Relaxed structures from a DFT study of an adlayer of HCOO on Rh(111)

They can include metastable forms and reference structures, such as a clean host or a free molecule. Learned potentials proposed many of the starting structures, and made any amorphous part.

A slab (C12H12O24Rh64), relaxed in rev-vdW-DF2 with the first 32 atoms held:
112
Lattice="10.7803 0 0 -5.3901 9.336 0 0 0 25" pbc="T T F"
Rh 0 1.556 6
Rh 2.695 1.556 6
Rh 5.39 1.556 6
Rh 8.085 1.556 6
Rh -1.347 3.89 6
Rh 1.347 3.89 6
Rh 4.043 3.89 6
Rh 6.738 3.89 6
Rh -2.695 6.224 6
Rh 0 6.224 6
Rh 2.695 6.224 6
Rh 5.39 6.224 6
Rh -4.043 8.558 6
Rh -1.348 8.558 6
Rh 1.348 8.558 6
Rh 4.043 8.558 6
Rh 1.347 0.778 8.2
Rh 4.043 0.778 8.2
Rh 6.738 0.778 8.2
Rh 9.433 0.778 8.2
Rh 0 3.112 8.2
Rh 2.695 3.112 8.2
Rh 5.39 3.112 8.2
Rh 8.085 3.112 8.2
Rh -1.347 5.446 8.2
Rh 1.347 5.446 8.2
Rh 4.043 5.446 8.2
Rh 6.738 5.446 8.2
Rh -2.695 7.78 8.2
Rh 0 7.78 8.2
Rh 2.695 7.78 8.2
Rh 5.39 7.78 8.2
Rh 8.064 0.001 10.344
Rh 6.746 2.344 10.331
Rh -0.003 0.016 10.389
Rh 2.699 0.003 10.42
Rh -1.334 2.337 10.365
Rh 1.355 2.343 10.412
Rh 4.046 2.339 10.392
Rh 0.015 4.668 10.376
Rh 2.689 4.674 10.396
Rh 5.388 4.705 10.4
Rh 8.067 4.695 10.379
Rh -1.374 7.01 10.398
Rh 1.319 7.014 10.378
Rh 4.027 7.021 10.383
Rh 6.72 7.023 10.41
Rh -0.001 9.335 10.394
Rh 5.453 1.535 12.518
Rh 8.078 1.586 12.474
Rh -1.381 3.903 12.466
Rh 4.05 3.915 12.51
Rh 6.731 3.883 12.528
Rh -0.064 6.197 12.498
Rh 2.662 6.219 12.508
Rh 3.967 8.59 12.492
Rh 2.734 1.549 12.552
Rh 0.001 1.589 12.56
Rh -2.781 6.235 12.588
Rh 5.343 6.278 12.617
Rh -4.062 8.585 12.566
Rh -1.333 8.559 12.59
Rh 1.38 3.885 12.664
Rh 1.246 8.527 13.24
O 6.611 2.39 14.13
O 2.983 9.308 14.145
O 2.053 6.941 14.307
O 2.606 1.544 14.503
O -0.518 1.698 14.451
O 4.02 3.922 14.475
O -1.425 4.016 14.454
O -0.286 5.96 14.475
O 4.731 6.636 14.534
O -4.453 8.738 14.497
O -0.394 8.772 14.463
O -2.863 6.489 14.569
O 1.249 3.928 14.756
H 5.936 4.542 14.806
C -0.703 4.893 15.026
H 4.547 1.673 15.141
C 4.993 4.241 15.305
H -2.59 8.627 15.353
C 3.502 1.683 15.474
C 6.804 2.208 15.509
C 3.356 9.216 15.513
C 2.026 6.544 15.604
C -3.658 8.745 15.564
H 4.43 9.034 15.604
C -0.046 1.849 15.698
H 7.466 4.816 15.732
C -2.891 5.834 15.725
H 1.038 1.725 15.823
H 2.801 5.788 15.767
C 5.076 6.753 15.818
H 6.277 1.31 15.886
C -0.519 8.469 15.863
C 1.729 3.97 16.009
H 2.819 3.892 16.141
H -0.575 4.8 16.122
H 6.103 6.515 16.102
H -1.068 7.535 16.064
O 7.452 2.958 16.17
O 7.935 0.005 16.369
O 1.271 6.954 16.437
O 4.849 4.193 16.51
O 3.146 1.761 16.629
O -0.8 2.054 16.622
O -2.415 6.325 16.738
O 4.268 7.074 16.666
O -4.129 8.852 16.675
O -0.171 9.273 16.67
O 1.013 4.101 16.983
